Relaxed structures from a DFT study of CHCHC adsorbed on Al-terminated θ-CuAl2(001)

They can include metastable forms and reference structures, such as a clean host or a free molecule. Learned potentials proposed many of the starting structures, and made any amorphous part.

A slab (Al64C3Cu24H2), relaxed in rev-vdW-DF2 with the first 48 atoms held:
93
Lattice="12.0884 0 0 0 12.0884 0 0 0 22.5" pbc="T T F"
Al 3.979 0.957 6
Al 10.023 0.957 6
Al 0.957 2.065 6
Al 7.001 2.065 6
Al 5.088 3.979 6
Al 11.132 3.979 6
Al 2.065 5.088 6
Al 8.11 5.088 6
Al 3.979 7.001 6
Al 10.023 7.001 6
Al 0.957 8.11 6
Al 7.001 8.11 6
Al 5.088 10.023 6
Al 11.132 10.023 6
Al 2.065 11.132 6
Al 8.11 11.132 6
Cu 0 0 7.218
Cu 6.044 0 7.218
Cu 3.022 3.022 7.218
Cu 9.066 3.022 7.218
Cu 0 6.044 7.218
Cu 6.044 6.044 7.218
Cu 3.022 9.066 7.218
Cu 9.066 9.066 7.218
Al 2.065 0.957 8.435
Al 8.11 0.957 8.435
Al 5.088 2.065 8.435
Al 11.132 2.065 8.435
Al 0.957 3.979 8.435
Al 7.001 3.979 8.435
Al 3.979 5.088 8.435
Al 10.023 5.088 8.435
Al 2.065 7.001 8.435
Al 8.11 7.001 8.435
Al 5.088 8.11 8.435
Al 11.132 8.11 8.435
Al 0.957 10.023 8.435
Al 7.001 10.023 8.435
Al 3.979 11.132 8.435
Al 10.023 11.132 8.435
Cu 0 0 9.653
Cu 6.044 0 9.653
Cu 3.022 3.022 9.653
Cu 9.066 3.022 9.653
Cu 0 6.044 9.653
Cu 6.044 6.044 9.653
Cu 3.022 9.066 9.653
Cu 9.066 9.066 9.653
Al 9.988 0.944 10.8
Al 0.933 2.089 10.771
Al 6.977 2.063 10.795
Al 5.085 3.955 10.795
Al 11.123 3.989 10.822
Al 2.068 5.082 10.83
Al 3.966 6.966 10.8
Al 0.958 8.127 10.779
Al 7.012 8.101 10.823
Al 5.111 9.999 10.771
Al 11.149 10.024 10.779
Al 8.104 11.134 10.83
Al 3.991 0.97 10.903
Al 8.111 5.089 10.852
Al 10.036 7.014 10.877
Al 2.064 11.131 10.86
Cu 6.018 0.012 12.143
Cu 3.034 2.996 12.143
Cu 9.031 3.03 12.132
Cu 6.052 6.01 12.132
Cu 3.011 9.046 12.086
Cu 12.068 12.078 12.086
Cu 0.006 6.108 12.162
Cu 9.13 9.072 12.162
Al 1.967 1.031 13.112
Al 8.09 0.956 13.138
Al 11.132 2.081 13.094
Al 6.764 3.742 13.051
Al 0.903 3.954 13.104
Al 3.978 5.068 13.138
Al 9.997 5.12 13.128
Al 2.139 6.964 13.108
Al 8.143 6.974 13.128
Al 5.103 8.11 13.094
Al 11.503 8.481 13.077
Al 6.976 9.97 13.104
Al 4.051 11.035 13.11
Al 9.986 11.206 13.108
Al 4.912 1.89 13.613
Al 1.321 10.388 13.6
C 2.634 11.702 14.348
C 4.254 1.222 15.366
C 3.289 0.256 15.496
H 4.673 1.628 16.297
H 2.979 12.024 16.505

A slab (Al64C3Cu24H2), relaxed in rev-vdW-DF2 with the first 48 atoms held:
93
Lattice="12.0884 0 0 0 12.0884 0 0 0 22.5" pbc="T T F"
Al 3.979 0.957 6
Al 10.023 0.957 6
Al 0.957 2.065 6
Al 7.001 2.065 6
Al 5.088 3.979 6
Al 11.132 3.979 6
Al 2.065 5.088 6
Al 8.11 5.088 6
Al 3.979 7.001 6
Al 10.023 7.001 6
Al 0.957 8.11 6
Al 7.001 8.11 6
Al 5.088 10.023 6
Al 11.132 10.023 6
Al 2.065 11.132 6
Al 8.11 11.132 6
Cu 0 0 7.218
Cu 6.044 0 7.218
Cu 3.022 3.022 7.218
Cu 9.066 3.022 7.218
Cu 0 6.044 7.218
Cu 6.044 6.044 7.218
Cu 3.022 9.066 7.218
Cu 9.066 9.066 7.218
Al 2.065 0.957 8.435
Al 8.11 0.957 8.435
Al 5.088 2.065 8.435
Al 11.132 2.065 8.435
Al 0.957 3.979 8.435
Al 7.001 3.979 8.435
Al 3.979 5.088 8.435
Al 10.023 5.088 8.435
Al 2.065 7.001 8.435
Al 8.11 7.001 8.435
Al 5.088 8.11 8.435
Al 11.132 8.11 8.435
Al 0.957 10.023 8.435
Al 7.001 10.023 8.435
Al 3.979 11.132 8.435
Al 10.023 11.132 8.435
Cu 0 0 9.653
Cu 6.044 0 9.653
Cu 3.022 3.022 9.653
Cu 9.066 3.022 9.653
Cu 0 6.044 9.653
Cu 6.044 6.044 9.653
Cu 3.022 9.066 9.653
Cu 9.066 9.066 9.653
Al 10.02 0.948 10.831
Al 3.966 0.969 10.847
Al 0.942 2.074 10.781
Al 6.978 2.05 10.792
Al 5.093 3.951 10.78
Al 11.13 3.981 10.82
Al 2.077 5.115 10.795
Al 3.979 6.986 10.804
Al 0.957 8.135 10.792
Al 7.004 8.105 10.824
Al 5.094 10.008 10.806
Al 11.151 10.03 10.804
Al 8.126 11.137 10.818
Al 8.111 5.08 10.862
Al 10.028 7.005 10.86
Al 2.061 11.127 10.903
Cu 3.026 3.047 12.069
Cu 6.056 5.969 12.142
Cu -0.001 6.08 12.133
Cu 3.039 9.059 12.094
Cu 6.011 12.059 12.113
Cu 9.011 3.011 12.153
Cu 9.11 9.063 12.151
Cu 0.034 12.066 12.176
Al 8.074 0.915 13.129
Al 11.156 2.123 13.098
Al 6.694 3.658 13.066
Al 0.943 3.985 13.093
Al 3.946 5.091 13.118
Al 9.994 5.111 13.124
Al 2.104 6.987 13.108
Al 8.139 6.965 13.125
Al 5.125 8.068 13.113
Al 11.398 8.36 13.06
Al 6.959 9.965 13.105
Al 9.981 11.184 13.113
Al 1.953 1.127 13.183
Al 3.976 11.025 13.249
Al 4.766 1.794 13.517
Al 1.199 10.187 13.543
C 3.442 0.581 14.352
C 2.453 10.516 15.089
C 3.266 11.62 15.339
H 2.5 9.707 15.834
H 3.881 11.634 16.255

A slab (Al64C3Cu24H2), relaxed in rev-vdW-DF2 with the first 48 atoms held:
93
Lattice="12.0884 0 0 0 12.0884 0 0 0 22.5" pbc="T T F"
Al 3.979 0.957 6
Al 10.023 0.957 6
Al 0.957 2.065 6
Al 7.001 2.065 6
Al 5.088 3.979 6
Al 11.132 3.979 6
Al 2.065 5.088 6
Al 8.11 5.088 6
Al 3.979 7.001 6
Al 10.023 7.001 6
Al 0.957 8.11 6
Al 7.001 8.11 6
Al 5.088 10.023 6
Al 11.132 10.023 6
Al 2.065 11.132 6
Al 8.11 11.132 6
Cu 0 0 7.218
Cu 6.044 0 7.218
Cu 3.022 3.022 7.218
Cu 9.066 3.022 7.218
Cu 0 6.044 7.218
Cu 6.044 6.044 7.218
Cu 3.022 9.066 7.218
Cu 9.066 9.066 7.218
Al 2.065 0.957 8.435
Al 8.11 0.957 8.435
Al 5.088 2.065 8.435
Al 11.132 2.065 8.435
Al 0.957 3.979 8.435
Al 7.001 3.979 8.435
Al 3.979 5.088 8.435
Al 10.023 5.088 8.435
Al 2.065 7.001 8.435
Al 8.11 7.001 8.435
Al 5.088 8.11 8.435
Al 11.132 8.11 8.435
Al 0.957 10.023 8.435
Al 7.001 10.023 8.435
Al 3.979 11.132 8.435
Al 10.023 11.132 8.435
Cu 0 0 9.653
Cu 6.044 0 9.653
Cu 3.022 3.022 9.653
Cu 9.066 3.022 9.653
Cu 0 6.044 9.653
Cu 6.044 6.044 9.653
Cu 3.022 9.066 9.653
Cu 9.066 9.066 9.653
Al 3.999 0.939 10.773
Al 0.948 2.113 10.818
Al 6.979 2.056 10.841
Al 5.1 3.973 10.781
Al 11.117 3.977 10.801
Al 2.047 5.08 10.837
Al 3.948 7.003 10.756
Al 10.008 6.959 10.813
Al 0.96 8.095 10.814
Al 7 8.084 10.824
Al 5.123 9.978 10.783
Al 11.159 10.002 10.807
Al 8.165 11.134 10.809
Al 2.092 11.155 10.791
Al 10.037 0.99 10.876
Al 8.094 5.066 10.863
Cu 0.002 0.036 12.131
Cu 3.111 2.975 12.086
Cu 6.016 6.019 12.134
Cu 9.098 9.026 12.112
Cu 3.009 9.091 12.083
Cu 6.116 11.993 12.092
Cu 8.991 3.02 12.22
Cu 0.043 5.979 12.164
Al 2.143 0.808 13.035
Al 8.199 0.823 13.099
Al 11.33 2.305 13.07
Al 6.691 3.825 13.071
Al 9.988 5.121 13.124
Al 3.844 5.473 13.056
Al 8.124 6.958 13.128
Al 5.041 8.116 13.138
Al 11.172 8.097 13.101
Al 6.988 9.887 13.083
Al 0.911 10.012 13.088
Al 4.049 11.019 13.132
Al 10.059 11.089 13.14
Al 4.864 1.565 13.278
Al 1.9 7.239 13.272
Al 1.178 4.111 13.47
C 3.083 3.814 13.945
C 5.419 3.004 14.534
C 4.151 3.645 14.835
H 6.047 2.817 15.418
H 4.018 4.007 15.869

A slab (Al64C3Cu24H2), relaxed in rev-vdW-DF2 with the first 48 atoms held:
93
Lattice="12.0884 0 0 0 12.0884 0 0 0 22.5" pbc="T T F"
Al 3.979 0.957 6
Al 10.023 0.957 6
Al 0.957 2.065 6
Al 7.001 2.065 6
Al 5.088 3.979 6
Al 11.132 3.979 6
Al 2.065 5.088 6
Al 8.11 5.088 6
Al 3.979 7.001 6
Al 10.023 7.001 6
Al 0.957 8.11 6
Al 7.001 8.11 6
Al 5.088 10.023 6
Al 11.132 10.023 6
Al 2.065 11.132 6
Al 8.11 11.132 6
Cu 0 0 7.218
Cu 6.044 0 7.218
Cu 3.022 3.022 7.218
Cu 9.066 3.022 7.218
Cu 0 6.044 7.218
Cu 6.044 6.044 7.218
Cu 3.022 9.066 7.218
Cu 9.066 9.066 7.218
Al 2.065 0.957 8.435
Al 8.11 0.957 8.435
Al 5.088 2.065 8.435
Al 11.132 2.065 8.435
Al 0.957 3.979 8.435
Al 7.001 3.979 8.435
Al 3.979 5.088 8.435
Al 10.023 5.088 8.435
Al 2.065 7.001 8.435
Al 8.11 7.001 8.435
Al 5.088 8.11 8.435
Al 11.132 8.11 8.435
Al 0.957 10.023 8.435
Al 7.001 10.023 8.435
Al 3.979 11.132 8.435
Al 10.023 11.132 8.435
Cu 0 0 9.653
Cu 6.044 0 9.653
Cu 3.022 3.022 9.653
Cu 9.066 3.022 9.653
Cu 0 6.044 9.653
Cu 6.044 6.044 9.653
Cu 3.022 9.066 9.653
Cu 9.066 9.066 9.653
Al 3.97 0.927 10.779
Al 10 0.941 10.842
Al 7.008 2.02 10.836
Al 0.942 2.096 10.778
Al 5.127 3.923 10.755
Al 11.154 4.011 10.837
Al 2.091 5.093 10.782
Al 8.152 5.105 10.833
Al 6.987 8.107 10.778
Al 5.082 10.012 10.813
Al 11.139 10.018 10.794
Al 2.051 11.145 10.819
Al 3.993 6.988 10.877
Al 10.05 7.027 10.858
Al 0.968 8.124 10.866
Al 8.09 11.113 10.867
Cu 3.03 2.97 12.023
Cu 0.002 0.041 12.129
Cu 6.047 5.98 12.127
Cu 3.031 9.044 12.066
Cu 9.038 9.071 12.147
Cu 9.096 3.024 12.155
Cu 0.068 6.107 12.184
Cu 6.019 12.009 12.173
Al 8.158 0.89 13.126
Al 2.013 1.085 13.137
Al 11.305 2.253 13.064
Al 6.911 3.817 13.055
Al 4.087 4.817 13.13
Al 9.996 5.181 13.116
Al 8.086 6.992 13.135
Al 11.221 8.27 13.099
Al 6.772 9.764 13.06
Al 10.024 11.135 13.136
Al 4.995 1.966 13.166
Al 1.153 4.102 13.217
Al 2.288 6.827 13.234
Al 3.881 11.296 13.232
Al 0.937 10.18 13.304
Al 4.952 7.837 13.398
C 2.78 9.818 13.96
C 3.452 7.592 14.813
C 3.019 8.915 15.021
H 3.604 6.966 15.705
H 2.849 9.273 16.052

A slab (Al64C3Cu24H2), relaxed in rev-vdW-DF2 with the first 48 atoms held:
93
Lattice="12.0884 0 0 0 12.0884 0 0 0 22.5" pbc="T T F"
Al 3.979 0.957 6
Al 10.023 0.957 6
Al 0.957 2.065 6
Al 7.001 2.065 6
Al 5.088 3.979 6
Al 11.132 3.979 6
Al 2.065 5.088 6
Al 8.11 5.088 6
Al 3.979 7.001 6
Al 10.023 7.001 6
Al 0.957 8.11 6
Al 7.001 8.11 6
Al 5.088 10.023 6
Al 11.132 10.023 6
Al 2.065 11.132 6
Al 8.11 11.132 6
Cu 0 0 7.218
Cu 6.044 0 7.218
Cu 3.022 3.022 7.218
Cu 9.066 3.022 7.218
Cu 0 6.044 7.218
Cu 6.044 6.044 7.218
Cu 3.022 9.066 7.218
Cu 9.066 9.066 7.218
Al 2.065 0.957 8.435
Al 8.11 0.957 8.435
Al 5.088 2.065 8.435
Al 11.132 2.065 8.435
Al 0.957 3.979 8.435
Al 7.001 3.979 8.435
Al 3.979 5.088 8.435
Al 10.023 5.088 8.435
Al 2.065 7.001 8.435
Al 8.11 7.001 8.435
Al 5.088 8.11 8.435
Al 11.132 8.11 8.435
Al 0.957 10.023 8.435
Al 7.001 10.023 8.435
Al 3.979 11.132 8.435
Al 10.023 11.132 8.435
Cu 0 0 9.653
Cu 6.044 0 9.653
Cu 3.022 3.022 9.653
Cu 9.066 3.022 9.653
Cu 0 6.044 9.653
Cu 6.044 6.044 9.653
Cu 3.022 9.066 9.653
Cu 9.066 9.066 9.653
Al 3.982 0.971 10.814
Al 10.023 0.983 10.824
Al 0.942 2.107 10.813
Al 6.97 2.063 10.756
Al 5.07 3.985 10.837
Al 2.05 5.09 10.8
Al 8.124 5.095 10.78
Al 3.97 6.953 10.817
Al 10.001 7.012 10.842
Al 7.021 8.127 10.774
Al 5.114 10 10.791
Al 11.188 10.02 10.809
Al 2.092 11.153 10.807
Al 8.146 11.178 10.782
Al 11.117 4.001 10.863
Al 0.972 8.075 10.876
Cu 0.032 0.04 12.112
Cu 9.041 3.048 12.135
Cu 6.134 6.089 12.086
Cu 3.024 9.03 12.131
Cu 9.137 9.162 12.092
Cu 6.03 12.065 12.084
Cu 3.063 3.088 12.163
Cu 12.012 6.047 12.22
Al 5.163 8.255 13.033
Al 8.065 0.95 13.135
Al 2.105 0.971 13.101
Al 11.151 2.11 13.126
Al 6.87 3.597 13.055
Al 0.925 3.949 13.125
Al 9.714 5.242 13.073
Al 2.264 6.761 13.07
Al 11.222 8.245 13.098
Al 0.993 10.067 13.14
Al 7.068 10.133 13.128
Al 3.93 11.145 13.088
Al 10.012 11.267 13.082
Al 4.925 1.834 13.267
Al 7.885 7.501 13.278
Al 4.199 4.954 13.473
C 6.104 5.255 13.946
C 8.442 6.063 14.534
C 7.172 5.426 14.837
H 9.067 6.255 15.419
H 7.036 5.07 15.873
